Relaxed crystal structures

TiW3 (Fm-3m), relaxed in r2SCAN:
{"group": "Fm-3m", "cell": {"a": 6.32}, "sites": [["Ti", "4a", 0, 0, 0], ["W", "4b", 0.5, 0.5, 0.5], ["W", "8c", 0.25, 0.25, 0.25]]}

W54O (P-4m2), no spin, relaxed in r2SCAN:
{"group": "P-4m2", "cell": {"a": 9.543, "c": 9.533}, "sites": [["O", "1a", 0, 0, 0], ["W", "4j", 0.1842, 0, 0.0895], ["W", "4j", 0.1667, 0, 0.417], ["W", "4j", 0.1692, 0, 0.7449], ["W", "2g", 0, 0.5, 0.9163], ["W", "2g", 0, 0.5, 0.5818], ["W", "2g", 0, 0.5, 0.2498], ["W", "8l", 0.1673, 0.3337, 0.0838], ["W", "8l", 0.1668, 0.3337, 0.4164], ["W", "8l", 0.1681, 0.336, 0.7475], ["W", "4k", 0.3337, 0.5, 0.9168], ["W", "4k", 0.3342, 0.5, 0.5824], ["W", "4k", 0.3335, 0.5, 0.2501]]}

W54N (P4/mmm), no spin, relaxed in r2SCAN:
{"group": "P4/mmm", "cell": {"a": 9.498, "c": 9.609}, "sites": [["N", "1a", 0, 0, 0], ["W", "2g", 0, 0, 0.1991], ["W", "1b", 0, 0, 0.5], ["W", "8s", 0.3343, 0, 0.1684], ["W", "4m", 0.3349, 0, 0.5], ["W", "8r", 0.3335, 0.3335, 0.1659], ["W", "4k", 0.3349, 0.3349, 0.5], ["W", "4j", 0.1658, 0.1658, 0], ["W", "8r", 0.1694, 0.1694, 0.3364], ["W", "4n", 0.1666, 0.5, 0], ["W", "8t", 0.1673, 0.5, 0.333], ["W", "1c", 0.5, 0.5, 0], ["W", "2h", 0.5, 0.5, 0.3326]]}

Ta54N (P4/mmm), no spin, relaxed in r2SCAN:
{"group": "P4/mmm", "cell": {"a": 9.892, "c": 10.026}, "sites": [["N", "1a", 0, 0, 0], ["Ta", "2g", 0, 0, 0.2021], ["Ta", "1b", 0, 0, 0.5], ["Ta", "8s", 0.3347, 0, 0.1671], ["Ta", "4m", 0.3355, 0, 0.5], ["Ta", "8r", 0.3334, 0.3334, 0.165], ["Ta", "4k", 0.3351, 0.3351, 0.5], ["Ta", "4j", 0.1588, 0.1588, 0], ["Ta", "8r", 0.1715, 0.1715, 0.3371], ["Ta", "4n", 0.1673, 0.5, 0], ["Ta", "8t", 0.1665, 0.5, 0.3329], ["Ta", "1c", 0.5, 0.5, 0], ["Ta", "2h", 0.5, 0.5, 0.3312]]}

Ta54O (P4/mmm), no spin, relaxed in r2SCAN:
{"group": "P4/mmm", "cell": {"a": 9.894, "c": 10.022}, "sites": [["O", "1a", 0, 0, 0], ["Ta", "2g", 0, 0, 0.2023], ["Ta", "1b", 0, 0, 0.5], ["Ta", "8s", 0.3344, 0, 0.167], ["Ta", "4m", 0.3353, 0, 0.5], ["Ta", "8r", 0.3332, 0.3332, 0.1651], ["Ta", "4k", 0.3349, 0.3349, 0.5], ["Ta", "4j", 0.1624, 0.1624, 0], ["Ta", "8r", 0.1708, 0.1708, 0.3369], ["Ta", "4n", 0.1673, 0.5, 0], ["Ta", "8t", 0.1666, 0.5, 0.3331], ["Ta", "1c", 0.5, 0.5, 0], ["Ta", "2h", 0.5, 0.5, 0.3313]]}
